Relaxed structures: Amm2 BaTiO3(010) on Cmcm Al2TiO5(010)

3 cells of BaTiO3(010) on 2 of Al2TiO5(010), with [10-1] along [100]; the film is strained by +3.6% and −1.4% in the plane and +0.2% along its normal. The learned potential PET-MAD placed the film on the substrate, for up to three pairs of terminations. DFT then relaxed up to 6 Å on each side of the interface, with the rest of the substrate held and the rest of the film rigid, and the same atoms of each slab alone.

The strained slab of Amm2 BaTiO3(010) alone (21 Ba, 63 O and 21 Ti atoms), relaxed in r2SCAN+rVV10:
105
Lattice="7.1802 0 0 0 9.6411 0 0 0 33.6" pbc="T T F"
O 0.787 0.66 7.154
O 3.18 3.874 7.154
O 5.574 7.088 7.154
Ba 0.797 3.036 8.2
Ba 3.19 6.251 8.2
Ba 5.584 9.464 8.2
O 3.32 1.36 8.316
O 5.713 4.573 8.316
O 0.926 7.787 8.316
Ti 4.138 3.112 8.384
Ti 6.532 6.325 8.384
Ti 1.745 9.539 8.384
O 5.731 2.16 9.639
O 0.944 5.373 9.638
O 3.338 8.587 9.638
O 0.866 0.582 9.811
O 3.259 3.796 9.811
O 5.653 7.009 9.811
Ti 6.617 1.418 11.094
O 0.864 3.03 11.098
Ti 1.83 4.632 11.094
O 3.257 6.244 11.098
Ti 4.223 7.845 11.094
O 5.651 9.457 11.098
Ba 3.153 1.404 11.162
Ba 5.545 4.618 11.163
Ba 0.759 7.831 11.163
O 5.633 2.196 12.479
O 0.846 5.409 12.479
O 3.239 8.623 12.479
O 0.853 0.591 12.597
O 3.247 3.805 12.597
O 5.64 7.019 12.597
O 3.219 1.382 13.961
Ba 0.749 3.042 13.961
Ti 4.263 3.096 13.962
O 5.612 4.596 13.961
Ba 3.142 6.256 13.961
Ti 6.657 6.31 13.962
O 0.825 7.81 13.961
Ti 1.87 9.524 13.962
Ba 5.536 9.47 13.961
O 0.867 0.559 15.356
O 5.651 2.165 15.406
O 3.26 3.773 15.356
O 0.864 5.379 15.406
O 5.653 6.986 15.356
O 3.258 8.593 15.406
Ba 3.142 1.436 16.8
Ti 6.657 1.489 16.801
O 0.825 2.989 16.8
Ba 5.536 4.649 16.8
Ti 1.87 4.703 16.801
O 3.219 6.203 16.8
Ba 0.749 7.863 16.8
Ti 4.263 7.917 16.801
O 5.612 9.417 16.8
O 0.864 0.559 18.245
O 5.653 2.166 18.195
O 3.258 3.772 18.245
O 0.867 5.379 18.195
O 5.651 6.986 18.245
O 3.26 8.593 18.195
O 3.219 1.382 19.639
Ba 0.749 3.042 19.639
Ti 4.263 3.096 19.64
O 5.612 4.596 19.639
Ba 3.142 6.256 19.639
Ti 6.657 6.31 19.64
O 0.825 7.81 19.639
Ti 1.87 9.524 19.64
Ba 5.536 9.47 19.639
O 0.867 0.559 21.034
O 3.26 3.773 21.034
O 5.653 6.986 21.034
O 5.651 2.165 21.084
O 0.864 5.379 21.084
O 3.258 8.593 21.084
Ba 3.15 1.39 22.435
Ba 5.543 4.604 22.435
Ba 0.757 7.818 22.435
Ti 6.615 1.403 22.505
O 0.857 3.018 22.497
Ti 1.828 4.617 22.505
O 3.25 6.232 22.497
Ti 4.221 7.83 22.505
O 5.643 9.446 22.497
O 0.854 0.57 23.798
O 3.247 3.784 23.798
O 5.641 6.997 23.798
O 5.723 2.15 23.95
O 0.936 5.363 23.95
O 3.329 8.577 23.95
Ti 4.129 3.098 25.221
Ti 6.522 6.312 25.221
Ti 1.736 9.525 25.221
O 3.323 1.343 25.299
O 5.716 4.557 25.299
O 0.929 7.771 25.299
Ba 0.789 3.03 25.406
Ba 3.182 6.243 25.406
Ba 5.575 9.457 25.406
O 0.782 0.644 26.455
O 3.175 3.858 26.455
O 5.569 7.072 26.455
